Relaxed structures from a DFT study of Bi on N's site at the I1 stacking fault on (0001) in GaN (P63mc)

They can include metastable forms and reference structures, such as a clean host or a free molecule. Learned potentials proposed many of the starting structures, and made any amorphous part.

A guest at one site (BiGa108N107), relaxed in r2SCAN:
216
Lattice="9.551 -5.5143 0 0 11.0286 0 -1.5918 0.9191 23.3344" pbc="T T T"
Ga 7.96 -2.759 0.001
Ga 0.001 0.001 -0.002
Ga 1.593 2.756 -0.001
Ga 0.002 5.513 0.001
Ga 3.183 5.512 -0.002
N 4.775 -2.757 1.942
N 7.959 -2.76 1.948
N -0.001 0 1.946
N 3.185 0 1.945
N 6.365 0 1.938
N 1.592 2.756 1.949
N 4.775 2.755 1.945
N 7.958 2.756 1.942
N 0.001 5.515 1.948
N 3.183 5.514 1.946
N 6.368 5.514 1.94
N 1.591 8.27 1.94
Ga 4.779 -0.921 2.576
Ga 7.956 -0.918 2.571
Ga 0 1.837 2.582
Ga 3.184 1.837 2.582
Ga 6.37 1.835 2.576
Ga 1.592 4.595 2.582
Ga 4.778 4.596 2.571
Ga 7.956 4.593 2.576
Ga 6.364 7.35 2.577
Ga 0 7.356 2.577
Ga 3.183 7.356 2.576
Ga 1.592 10.106 2.571
N 4.782 -0.924 4.522
N 7.952 -0.915 4.514
N -0.003 1.836 4.534
N 3.186 1.836 4.534
N 6.374 1.834 4.522
N 1.592 4.598 4.534
N 4.783 4.599 4.514
N 7.952 4.591 4.522
N 6.36 7.348 4.523
N 0 7.36 4.523
N 3.184 7.36 4.522
N 1.592 10.101 4.514
Ga 7.944 -2.75 5.143
Ga 3.184 -0.017 5.144
Ga 4.79 2.764 5.144
Ga -0.015 5.523 5.143
Ga 3.198 5.523 5.143
Ga -0.001 11.011 5.143
Ga 4.775 -2.758 5.169
Ga 6.365 0.001 5.169
Ga 1.592 2.757 5.163
Ga 7.959 2.757 5.169
Ga 6.369 5.515 5.168
Ga 1.592 8.269 5.168
N 4.775 -2.758 7.119
N 7.929 -2.742 7.083
N 3.185 -0.035 7.083
N 6.364 0.002 7.119
N 1.592 2.757 7.134
N 4.806 2.772 7.083
N 7.959 2.757 7.119
N -0.029 5.532 7.083
N 3.212 5.533 7.083
N 6.371 5.516 7.119
N 1.592 8.267 7.119
N -0.002 10.994 7.083
Ga -0.062 1.802 7.658
Ga 3.245 1.802 7.659
Ga 1.592 4.666 7.658
Ga 4.779 -0.925 7.763
Ga 7.956 -0.918 7.758
Ga 6.374 1.837 7.763
Ga 4.779 4.597 7.758
Ga 7.955 4.59 7.763
Ga -0.003 7.358 7.762
Ga 3.186 7.358 7.763
Ga 6.361 7.351 7.762
Ga 1.592 10.105 7.758
N -0.081 1.791 9.584
N 3.265 1.791 9.584
N 1.592 4.688 9.584
N 1.592 -0.918 9.717
N 4.781 -0.923 9.713
N 7.96 -0.92 9.717
N 6.373 1.835 9.713
N 4.774 4.594 9.717
N 7.954 4.591 9.713
N 6.361 7.349 9.713
N -0.001 7.359 9.713
N 3.184 7.359 9.713
Ga 1.592 2.757 9.813
Ga 4.775 -2.758 10.35
Ga 7.959 2.757 10.35
Ga 7.954 -2.757 10.357
Ga 3.185 -0.005 10.357
Ga 6.365 0.001 10.363
Ga 4.78 2.757 10.357
Ga -0.003 5.518 10.357
Ga 3.186 5.518 10.357
Ga 6.37 5.515 10.363
Ga 1.592 8.268 10.363
Ga -0.002 11.024 10.357
Bi 1.592 2.757 12.232
N 4.775 -2.758 12.3
N 7.825 -2.751 12.324
N 3.245 -0.12 12.325
N 6.344 0.013 12.326
N 4.91 2.763 12.325
N 7.959 2.757 12.3
N 6.39 5.527 12.326
N -0.073 5.627 12.324
N 3.256 5.627 12.325
N 1.592 8.245 12.326
N -0.062 10.909 12.325
Ga 7.978 -4.585 12.984
Ga 6.284 -1.812 12.975
Ga 4.756 0.93 12.984
Ga 7.894 0.977 12.975
Ga 6.45 3.702 12.975
Ga 1.592 6.41 12.984
Ga 4.84 6.491 12.975
Ga -0.018 9.105 12.975
Ga 3.202 9.105 12.975
Ga 1.592 0.513 13.112
Ga -0.351 3.878 13.112
Ga 3.535 3.878 13.112
N 7.965 -4.592 14.943
N 6.35 -1.832 14.936
N 4.769 0.922 14.943
N 7.944 0.93 14.935
N 6.384 3.683 14.936
N 1.592 6.425 14.943
N 4.79 6.444 14.936
N -0.003 9.172 14.936
N 3.186 9.172 14.936
N 1.592 0.836 15.03
N -0.072 3.717 15.03
N 3.255 3.717 15.03
Ga 1.592 2.757 15.506
Ga 4.775 -2.758 15.591
Ga 7.922 -2.766 15.618
Ga 3.209 -0.028 15.618
Ga 6.363 0.002 15.58
Ga 4.812 2.748 15.618
Ga 7.959 2.757 15.591
Ga 6.371 5.516 15.58
Ga -0.011 5.55 15.618
Ga 3.195 5.55 15.618
Ga 1.592 8.266 15.58
Ga -0.026 11 15.618
N 4.776 -2.758 17.538
N 6.37 -0.002 17.532
N 1.592 2.757 17.488
N 7.959 2.756 17.538
N 6.365 5.512 17.532
N 1.592 8.274 17.532
N 7.945 -2.766 17.557
N 3.198 -0.009 17.557
N 4.79 2.749 17.557
N 0 5.53 17.557
N 3.184 5.53 17.557
N -0.014 11.02 17.557
Ga 1.592 0.923 18.149
Ga 0.004 3.673 18.149
Ga 3.179 3.673 18.149
Ga 6.362 -1.835 18.18
Ga 4.784 0.913 18.186
Ga 7.954 0.921 18.18
Ga 6.372 3.679 18.18
Ga 1.592 6.442 18.186
Ga 4.781 6.436 18.18
Ga 7.951 6.428 18.186
Ga 0 9.184 18.18
Ga 3.183 9.184 18.18
N 6.365 -1.836 20.125
N 1.591 0.921 20.105
N 4.778 0.917 20.128
N 7.956 0.919 20.125
N 0.001 3.675 20.105
N 3.181 3.675 20.105
N 6.37 3.678 20.124
N 1.591 6.435 20.128
N 4.778 6.434 20.125
N 7.957 6.432 20.128
N 0.001 9.187 20.125
N 3.183 9.186 20.124
Ga 7.962 -2.755 20.75
Ga 0.003 0.001 20.749
Ga 3.18 0.001 20.747
Ga 1.591 2.757 20.744
Ga 4.773 2.759 20.747
Ga -0.001 5.51 20.75
Ga 3.184 5.51 20.749
Ga 4.776 -2.757 20.758
Ga 6.367 -0.001 20.762
Ga 7.959 2.756 20.758
Ga 6.368 5.514 20.76
Ga 1.592 8.27 20.76
N 4.776 -2.757 22.702
N 7.96 -2.756 22.699
N 0.001 0.001 22.698
N 3.181 0 22.695
N 6.368 -0.001 22.706
N 1.591 2.757 22.694
N 4.774 2.758 22.695
N 7.959 2.756 22.702
N -0.001 5.512 22.699
N 3.183 5.512 22.698
N 6.368 5.514 22.704
N 1.592 8.27 22.704
Ga 3.184 -1.837 23.332
Ga 1.592 0.92 23.331
Ga 4.773 0.92 23.327
Ga 3.182 3.674 23.331
Ga 6.366 3.675 23.332
Ga 4.775 6.432 23.331
Ga 0 9.191 23.331

A guest at one site (BiGa108N107), relaxed in r2SCAN:
216
Lattice="9.551 -5.5143 0 0 11.0286 0 -1.5918 0.9191 23.3344" pbc="T T T"
N 7.951 -2.753 1.93
N 3.183 -0.005 1.939
N 6.373 -0.004 1.921
N 1.588 2.759 1.939
N 4.779 2.759 1.939
N 7.966 2.761 1.93
N -0.008 5.518 1.93
N 3.183 5.521 1.921
N 6.374 5.518 1.93
N 1.592 8.263 1.93
N 4.774 8.263 1.93
N -0.007 11.025 1.921
Ga 6.367 -3.676 2.576
Ga 4.789 -0.928 2.551
Ga 7.958 -0.919 2.577
Ga -0.016 1.831 2.551
Ga 3.183 1.838 2.564
Ga 6.382 1.83 2.551
Ga 1.59 4.612 2.551
Ga 4.776 4.612 2.55
Ga 7.959 4.595 2.577
Ga -0.001 7.352 2.576
Ga 3.183 7.352 2.577
Ga 1.578 10.1 2.55
N 6.367 -3.676 4.525
N 4.802 -0.939 4.491
N 7.957 -0.919 4.528
N -0.031 1.824 4.491
N 3.183 1.838 4.528
N 6.397 1.824 4.491
N 1.588 4.628 4.491
N 4.778 4.628 4.49
N 7.96 4.596 4.528
N -0.001 7.352 4.525
N 3.183 7.351 4.528
N 1.564 10.09 4.49
Ga 3.183 -0.065 5.063
Ga 1.535 2.789 5.063
Ga 4.83 2.789 5.063
Ga 7.951 -2.755 5.168
Ga 0.002 0.001 5.169
Ga 6.364 0.001 5.169
Ga 7.966 2.759 5.168
Ga -0.007 5.519 5.168
Ga 3.183 5.511 5.169
Ga 6.372 5.519 5.168
Ga 1.589 8.263 5.168
Ga 4.776 8.263 5.168
N 3.183 -0.087 6.985
N 1.516 2.8 6.984
N 4.85 2.8 6.985
N 7.948 -2.748 7.118
N 0.018 0.011 7.132
N 6.348 0.011 7.132
N 7.969 2.766 7.118
N -0.014 5.518 7.118
N 3.183 5.492 7.132
N 6.38 5.519 7.118
N 1.594 8.257 7.118
N 4.772 8.257 7.118
Ga 3.183 1.838 7.253
Ga 6.367 -3.677 7.759
Ga 4.758 -0.931 7.764
Ga 7.944 -0.911 7.766
Ga -0.003 1.858 7.764
Ga 6.369 1.858 7.764
Ga 1.572 4.586 7.764
Ga 4.794 4.586 7.764
Ga 7.973 4.603 7.766
Ga 3.183 7.336 7.766
Ga -0.001 7.352 7.759
Ga 1.608 10.097 7.764
N 6.367 -3.676 9.711
N 4.821 -1.045 9.73
N 7.925 -0.9 9.724
Bi 3.184 1.838 9.679
N -0.133 1.861 9.73
N 6.499 1.861 9.73
N 7.992 4.614 9.724
N 1.505 4.698 9.73
N 4.861 4.698 9.73
N 3.183 7.313 9.724
N -0.001 7.352 9.711
N 1.545 9.983 9.73
Ga 7.874 -2.719 10.376
Ga 0.031 0.018 10.364
Ga 6.335 0.018 10.364
Ga 8.044 2.796 10.377
Ga 3.183 5.478 10.364
Ga -0.077 5.568 10.376
Ga 6.443 5.568 10.376
Ga 1.582 8.178 10.376
Ga 4.784 8.178 10.377
Ga 3.183 -0.408 10.543
Ga 1.239 2.96 10.543
Ga 5.128 2.961 10.543
N 7.936 -2.737 12.34
N 0.013 0.007 12.326
N 6.354 0.007 12.326
N 7.982 2.777 12.34
N -0.029 5.524 12.34
N 3.183 5.499 12.326
N 6.396 5.524 12.34
N 1.597 8.241 12.34
N 4.769 8.241 12.34
N 3.183 -0.087 12.46
N 1.516 2.8 12.46
N 4.851 2.801 12.46
Ga 7.976 -4.575 12.981
Ga 6.341 -1.833 12.981
Ga 1.591 0.919 12.989
Ga 4.775 0.919 12.989
Ga 7.941 0.939 12.981
Ga 3.183 3.676 12.989
Ga 1.583 6.408 12.981
Ga 4.784 6.408 12.981
Ga 0.026 9.195 12.981
Ga -0.068 3.715 13.059
Ga 6.434 3.715 13.059
Ga 3.183 9.112 13.059
N 7.966 -4.587 14.934
N 6.356 -1.836 14.934
N 1.592 0.92 14.942
N 4.774 0.919 14.942
N 7.952 0.927 14.934
N 3.183 3.675 14.942
N 1.588 6.423 14.934
N 4.779 6.423 14.934
N 0.011 9.192 14.934
N -0.026 3.691 14.986
N 6.392 3.691 14.986
N 3.183 9.161 14.986
Ga 7.943 -2.756 15.59
Ga 0.004 0.002 15.576
Ga 3.183 -0.006 15.57
Ga 6.363 0.002 15.575
Ga 1.587 2.76 15.571
Ga 4.78 2.76 15.57
Ga 7.975 2.759 15.589
Ga -0.01 5.527 15.59
Ga 3.183 5.51 15.576
Ga 6.377 5.528 15.59
Ga 1.585 8.256 15.59
Ga 4.782 8.256 15.589
N 7.954 -2.758 17.533
N -0.001 0 17.524
N 3.183 -0.001 17.521
N 6.368 -0.001 17.524
N 1.59 2.758 17.522
N 4.776 2.758 17.521
N 7.965 2.756 17.532
N -0.002 5.519 17.533
N 3.183 5.515 17.524
N 6.369 5.52 17.533
N 1.588 8.267 17.533
N 4.779 8.267 17.532
Ga 7.962 -4.595 18.166
Ga 3.184 -1.839 18.155
Ga 6.366 -1.837 18.165
Ga 1.593 0.92 18.155
Ga 4.774 0.92 18.155
Ga 7.957 0.919 18.165
Ga -0.001 3.676 18.157
Ga 3.183 3.675 18.155
Ga 6.368 3.676 18.155
Ga 1.592 6.431 18.166
Ga 4.774 6.431 18.165
Ga 0.001 9.192 18.165
N 7.961 -4.595 20.111
N 3.184 -1.838 20.102
N 6.367 -1.838 20.109
N 1.592 0.92 20.104
N 4.774 0.919 20.103
N 7.958 0.919 20.109
N 0 3.676 20.105
N 3.183 3.676 20.104
N 6.367 3.676 20.102
N 1.592 6.431 20.111
N 4.774 6.432 20.109
N 0 9.192 20.109
Ga 4.774 -2.757 20.738
Ga 7.959 -2.756 20.741
Ga 0.002 0 20.742
Ga 3.183 -0.001 20.737
Ga 6.366 0.001 20.738
Ga 1.592 2.757 20.739
Ga 4.775 2.758 20.737
Ga 7.958 2.758 20.738
Ga -0.002 5.513 20.741
Ga 3.184 5.512 20.742
Ga 6.367 5.513 20.737
Ga 1.593 8.272 20.737
N 4.775 -2.757 22.684
N 7.958 -2.756 22.688
N 0.001 -0.001 22.689
N 3.183 -0.002 22.685
N 6.367 0 22.682
N 1.591 2.757 22.689
N 4.776 2.758 22.685
N 7.959 2.757 22.684
N -0.002 5.514 22.688
N 3.185 5.514 22.689
N 6.366 5.513 22.681
N 1.592 8.272 22.681
Ga 6.363 -1.836 23.319
Ga 1.592 0.918 23.322
Ga 4.777 0.918 23.312
Ga 7.955 0.921 23.319
Ga -0.001 3.676 23.322
Ga 3.184 3.676 23.322
Ga 6.37 3.678 23.319
Ga 1.591 6.436 23.313
Ga 4.779 6.435 23.319
Ga 7.956 6.432 23.313
Ga 0 9.186 23.319
Ga 3.183 9.187 23.319

A guest at one site (BiGa108N107), relaxed in r2SCAN:
216
Lattice="9.551 -5.5143 0 0 11.0286 0 -1.5918 0.9191 23.3344" pbc="T T T"
Ga 4.777 -2.754 0.006
Ga 7.96 -2.758 0.02
Ga 3.184 -0.001 0.002
Ga 6.366 -0.003 0.006
Ga 1.596 2.756 0.008
Ga 4.773 2.756 0.006
Ga 7.959 2.757 0.02
Ga 0.001 5.514 0.016
Ga 3.184 5.514 0.02
Ga 6.368 5.514 0.016
Ga 1.591 8.274 0.006
Ga 0.003 11.026 0.008
N 4.777 -2.756 1.953
N 7.96 -2.758 1.962
N 3.185 -0.001 1.952
N 6.367 -0.002 1.953
N 1.594 2.757 1.956
N 4.775 2.756 1.953
N 7.96 2.757 1.962
N 0.001 5.514 1.96
N 3.184 5.514 1.962
N 6.368 5.514 1.96
N 1.592 8.273 1.953
N 0.001 11.027 1.956
Ga 6.367 -3.676 2.59
Ga 1.594 -0.92 2.589
Ga 4.777 -0.92 2.589
Ga 7.959 -0.919 2.59
Ga 0.002 1.837 2.59
Ga 3.185 1.837 2.589
Ga 6.366 1.836 2.587
Ga 1.592 4.595 2.593
Ga 4.776 4.593 2.59
Ga 7.96 4.595 2.593
Ga 0.002 7.353 2.59
Ga 3.184 7.354 2.587
N 6.368 -3.677 4.534
N 4.779 -0.921 4.537
N 7.96 -0.919 4.534
N 0 1.838 4.537
N 3.186 1.838 4.536
N 6.367 1.837 4.532
N 1.592 4.598 4.54
N 4.776 4.594 4.534
N 7.957 4.593 4.54
N 0.001 7.353 4.534
N 3.185 7.353 4.532
N 1.593 10.108 4.536
Ga 7.956 -2.755 5.169
Ga 3.187 -0.002 5.165
Ga 6.372 0.001 5.169
Ga 1.593 2.759 5.166
Ga 4.78 2.758 5.169
Ga 7.959 2.752 5.168
Ga -0.003 5.517 5.169
Ga 3.188 5.518 5.168
Ga 6.363 5.516 5.169
Ga 1.593 8.267 5.169
Ga 4.777 8.267 5.169
Ga -0.001 11.027 5.166
N 7.953 -2.754 7.115
N 3.191 -0.004 7.112
N 6.379 0.002 7.113
N 7.956 2.746 7.113
N 1.593 2.765 7.113
N 4.783 2.761 7.115
N -0.007 5.522 7.114
N 3.192 5.522 7.113
N 6.357 5.517 7.114
N 1.593 8.263 7.115
N 4.779 8.261 7.113
N -0.006 11.024 7.113
Ga 4.795 -0.931 7.727
Ga -0.006 1.841 7.731
Ga 3.191 1.841 7.731
Ga 1.593 4.617 7.727
Ga 7.94 4.584 7.727
Ga 1.593 10.102 7.731
Ga 7.964 -0.92 7.764
Ga 6.366 1.834 7.764
Ga 4.772 4.595 7.764
Ga 6.37 7.349 7.764
Ga -0.001 7.356 7.764
Ga 3.186 7.356 7.764
N 4.82 -0.945 9.662
N 7.973 -0.924 9.717
N -0.002 1.839 9.675
N 3.187 1.839 9.675
N 6.358 1.828 9.717
N 1.592 4.646 9.662
N 4.763 4.591 9.717
N 7.916 4.569 9.662
N 6.378 7.343 9.717
N -0.003 7.366 9.717
N 3.187 7.366 9.717
N 1.592 10.106 9.675
Ga 3.232 -0.028 10.236
Ga 1.592 2.812 10.236
Ga -0.047 11.001 10.236
Ga 4.79 -2.76 10.351
Ga 7.971 -2.764 10.358
Ga 6.377 -0.011 10.351
Ga 4.765 2.75 10.358
Ga 7.946 2.754 10.351
Ga 0.005 5.528 10.351
Ga 3.18 5.528 10.351
Ga 6.358 5.503 10.351
Ga 1.592 8.284 10.358
N 3.254 -0.041 12.161
N 1.592 2.838 12.161
N -0.07 10.988 12.161
N 4.793 -2.758 12.304
N 7.979 -2.769 12.322
N 6.377 -0.015 12.304
N 4.756 2.746 12.322
N 7.942 2.756 12.304
N 0.008 5.53 12.304
N 3.176 5.53 12.304
N 6.358 5.499 12.304
N 1.592 8.294 12.322
Ga 1.592 0.919 12.452
Ga 3.202 -1.83 12.949
Ga 4.777 0.899 12.949
Ga 7.959 0.919 12.942
Ga 0.017 3.687 12.949
Ga 3.167 3.687 12.949
Ga 4.776 6.433 12.942
Ga 7.958 6.413 12.949
Ga -0.018 9.199 12.949
Ga 6.385 -1.848 12.962
Ga 6.35 3.666 12.962
Ga 1.592 6.453 12.962
N 6.4 -1.857 14.922
Bi 1.592 0.919 14.861
N 4.908 0.898 14.916
N 7.959 0.918 14.892
N 6.335 3.657 14.922
N -0.049 3.801 14.916
N 3.233 3.801 14.916
N 4.776 6.433 14.892
N 7.827 6.413 14.916
N 1.592 6.471 14.922
N -0.084 9.085 14.916
N 3.268 9.086 14.916
Ga 7.992 -2.776 15.565
Ga 6.454 -0.032 15.566
Ga 4.744 2.738 15.565
Ga 7.889 2.698 15.566
Ga 6.282 5.482 15.566
Ga -0.015 5.604 15.566
Ga 3.199 5.605 15.566
Ga 4.846 8.213 15.566
Ga 1.592 8.308 15.565
Ga 3.541 -0.206 15.722
Ga 1.592 3.169 15.722
Ga -0.357 10.822 15.722
N 7.969 -2.763 17.529
N 6.385 -0.008 17.527
N 7.944 2.745 17.527
N 4.766 2.751 17.529
N -0.002 5.533 17.527
N 3.186 5.533 17.527
N 6.35 5.506 17.527
N 1.592 8.282 17.529
N 4.791 8.26 17.527
N 3.256 -0.042 17.634
N 1.592 2.84 17.634
N -0.072 10.986 17.634
Ga 1.592 0.919 18.111
Ga 6.374 -1.842 18.169
Ga 4.816 0.929 18.214
Ga 7.96 0.919 18.182
Ga -0.028 3.705 18.214
Ga 3.212 3.705 18.214
Ga 6.362 3.672 18.169
Ga 1.592 6.44 18.169
Ga 4.776 6.433 18.182
Ga 7.92 6.443 18.214
Ga -0.011 9.151 18.214
Ga 3.195 9.151 18.214
N 6.366 -1.838 20.122
N 1.592 0.919 20.088
N 7.96 0.919 20.129
N 6.37 3.677 20.122
N 1.592 6.431 20.122
N 4.776 6.433 20.129
N 7.944 -4.587 20.151
N 4.791 0.927 20.151
N -0.015 3.685 20.151
N 3.199 3.685 20.151
N 0 9.173 20.151
N 3.184 9.172 20.151
Ga 0.003 0.001 20.744
Ga 3.181 0.001 20.743
Ga 1.592 2.754 20.744
Ga 4.783 -2.761 20.773
Ga 7.951 -2.752 20.781
Ga 6.374 -0.005 20.773
Ga 4.785 2.762 20.78
Ga 7.953 2.754 20.773
Ga 0.001 5.521 20.773
Ga 3.184 5.521 20.773
Ga 6.362 5.51 20.773
Ga 1.592 8.261 20.78
N 4.78 -2.759 22.716
N 7.958 -2.756 22.722
N 0.002 0.001 22.698
N 3.183 0 22.697
N 6.371 -0.003 22.716
N 1.592 2.755 22.698
N 4.778 2.758 22.721
N 7.956 2.756 22.716
N 0.002 5.517 22.717
N 3.183 5.518 22.716
N 6.366 5.511 22.717
N 1.592 8.268 22.721

A guest at one site (BiGa108N107), relaxed in r2SCAN:
216
Lattice="9.551 -5.5143 0 0 11.0286 0 -1.5918 0.9191 23.3344" pbc="T T T"
N 4.776 -2.757 1.934
N 7.927 -2.743 1.897
N 3.187 -0.035 1.897
N 6.368 0 1.936
N 1.592 2.757 1.938
N 4.808 2.772 1.897
N 7.959 2.757 1.934
N -0.029 5.535 1.897
N 3.213 5.535 1.897
N 6.367 5.514 1.935
N 1.592 8.272 1.935
N -0.003 10.993 1.897
Ga -0.06 1.804 2.465
Ga 3.244 1.804 2.466
Ga 1.592 4.664 2.465
Ga 1.592 -0.917 2.577
Ga 4.782 -0.924 2.577
Ga 7.961 -0.92 2.577
Ga 6.375 1.835 2.577
Ga 4.774 4.594 2.577
Ga 7.953 4.59 2.577
Ga 6.36 7.349 2.577
Ga -0.001 7.361 2.577
Ga 3.185 7.361 2.577
N -0.078 1.793 4.386
N 3.262 1.793 4.386
N 1.592 4.685 4.386
N 1.592 -0.899 4.539
N 4.79 -0.923 4.527
N 7.977 -0.929 4.539
N 6.378 1.828 4.527
N 4.758 4.585 4.539
N 7.945 4.591 4.527
N 6.357 7.342 4.527
N 0.004 7.366 4.527
N 3.18 7.366 4.527
Ga 1.592 2.757 4.63
Ga 4.776 -2.757 5.166
Ga 7.958 -2.776 5.172
Ga 3.2 0.008 5.172
Ga 6.381 -0.008 5.179
Ga 4.777 2.738 5.172
Ga 7.959 2.757 5.166
Ga 0.015 5.525 5.171
Ga 3.168 5.525 5.172
Ga 6.353 5.506 5.179
Ga 1.592 8.287 5.179
Ga -0.017 11.036 5.172
N 4.775 -2.757 7.114
N 7.827 -2.776 7.138
N 3.266 -0.105 7.138
N 6.399 -0.018 7.14
N 4.908 2.738 7.138
Bi 1.592 2.756 7.05
N 7.959 2.757 7.114
N 6.336 5.496 7.14
N -0.05 5.638 7.137
N 3.233 5.638 7.138
N 1.592 8.308 7.14
N -0.083 10.923 7.138
Ga 4.845 -0.977 7.787
Ga 1.592 -0.884 7.786
Ga 7.99 -0.937 7.786
Ga 6.453 1.806 7.787
Ga 7.889 4.537 7.787
Ga 4.745 4.577 7.786
Ga 6.282 7.321 7.787
Ga -0.015 7.441 7.787
Ga 3.199 7.442 7.787
Ga -0.349 1.636 7.94
Ga 3.532 1.637 7.94
Ga 1.592 4.997 7.939
N 4.791 -0.931 9.748
N 6.386 1.83 9.748
N 7.943 4.583 9.748
N 6.349 7.344 9.748
N -0.002 7.372 9.748
N 3.186 7.372 9.748
N 1.592 -0.908 9.75
N 7.969 -0.925 9.75
N 4.766 4.589 9.75
N -0.071 1.797 9.852
N 3.255 1.797 9.852
N 1.592 4.677 9.852
Ga 1.592 2.757 10.329
Ga 4.776 -2.757 10.402
Ga 7.92 -2.749 10.431
Ga 3.196 -0.038 10.431
Ga 6.374 -0.004 10.388
Ga 4.815 2.765 10.431
Ga 7.959 2.757 10.402
Ga -0.026 5.544 10.431
Ga 3.21 5.544 10.431
Ga 6.361 5.51 10.388
Ga 1.592 8.279 10.388
Ga -0.013 10.991 10.431
N 6.364 0.002 12.342
N 1.592 2.757 12.311
N 6.371 5.516 12.342
N 1.592 8.268 12.342
N 4.776 -2.757 12.352
N 7.944 -2.749 12.371
N 3.185 -0.017 12.371
N 4.791 2.765 12.371
N 7.959 2.757 12.352
N -0.014 5.524 12.371
N 3.198 5.524 12.371
N -0.001 11.011 12.371
Ga 7.96 -4.595 12.988
Ga 6.358 -1.829 12.999
Ga 1.592 0.924 12.976
Ga 4.775 0.919 12.988
Ga 7.947 0.922 12.999
Ga 0.004 3.674 12.977
Ga 3.18 3.674 12.976
Ga 6.377 3.685 12.998
Ga 1.592 6.432 12.988
Ga 4.788 6.437 12.999
Ga 0.003 9.178 12.999
Ga 3.181 9.178 12.999
N 7.96 -4.595 14.935
N 6.364 -1.834 14.942
N 1.592 0.922 14.927
N 4.776 0.919 14.935
N 7.954 0.92 14.942
N 0.002 3.675 14.927
N 3.181 3.675 14.927
N 6.371 3.68 14.941
N 1.592 6.433 14.935
N 4.78 6.435 14.942
N 0.001 9.186 14.942
N 3.182 9.185 14.941
Ga 4.776 -2.757 15.575
Ga 7.961 -2.755 15.565
Ga 0.002 0.001 15.564
Ga 3.181 0 15.563
Ga 6.364 0.002 15.576
Ga 1.592 2.757 15.566
Ga 4.774 2.759 15.563
Ga 7.959 2.757 15.575
Ga -0.001 5.512 15.565
Ga 3.184 5.512 15.564
Ga 6.371 5.516 15.574
Ga 1.592 8.267 15.574
N 4.776 -2.756 17.518
N 7.96 -2.756 17.513
N 0.001 0.001 17.512
N 3.182 0 17.51
N 6.367 0 17.52
N 1.592 2.758 17.513
N 4.775 2.758 17.51
N 7.959 2.757 17.518
N 0 5.513 17.513
N 3.183 5.513 17.512
N 6.369 5.515 17.518
N 1.592 8.27 17.518
Ga 7.961 -4.594 18.148
Ga 3.184 -1.837 18.147
Ga 6.368 -1.839 18.15
Ga 1.593 0.92 18.147
Ga 4.773 0.921 18.143
Ga 7.961 0.919 18.15
Ga 0 3.676 18.149
Ga 3.184 3.675 18.147
Ga 6.366 3.676 18.147
Ga 1.591 6.432 18.148
Ga 4.776 6.433 18.145
Ga 0 9.191 18.145
N 7.958 -4.595 20.095
N 3.184 -1.837 20.091
N 6.367 -1.84 20.097
N 1.594 0.919 20.094
N 4.774 0.92 20.088
N 7.96 0.92 20.097
N 0 3.676 20.098
N 3.185 3.675 20.094
N 6.367 3.676 20.091
N 1.591 6.434 20.095
N 4.776 6.434 20.089
N 0 9.19 20.089
Ga 7.959 -2.758 20.731
Ga 3.188 -0.001 20.726
Ga 6.364 0.002 20.72
Ga 1.593 2.757 20.729
Ga 4.779 2.755 20.726
Ga 7.96 2.762 20.726
Ga 0 5.515 20.731
Ga 3.187 5.516 20.72
Ga 6.364 5.513 20.726
Ga 1.592 8.276 20.726
Ga 4.772 8.269 20.726
Ga 0.001 11.026 20.72
N 7.956 -2.759 22.682
N 3.192 -0.004 22.672
N 6.36 0.004 22.662
N 1.596 2.755 22.681
N 4.783 2.753 22.672
N 7.96 2.766 22.671
N 0 5.519 22.682
N 3.191 5.518 22.662
N 6.36 5.51 22.671
N 1.592 8.28 22.671
N 4.768 8.267 22.671
N 0 11.021 22.662
Ga 3.184 -1.838 23.319
Ga 6.351 -1.83 23.292
Ga 1.593 0.902 23.292
Ga 4.775 0.919 23.319
Ga 7.944 0.929 23.292
Ga 0 3.676 23.306
Ga 3.2 3.684 23.292
Ga 6.367 3.676 23.319
Ga 1.607 6.443 23.292
Ga 4.776 6.434 23.319
Ga 7.958 6.416 23.292
Ga 0 9.19 23.319
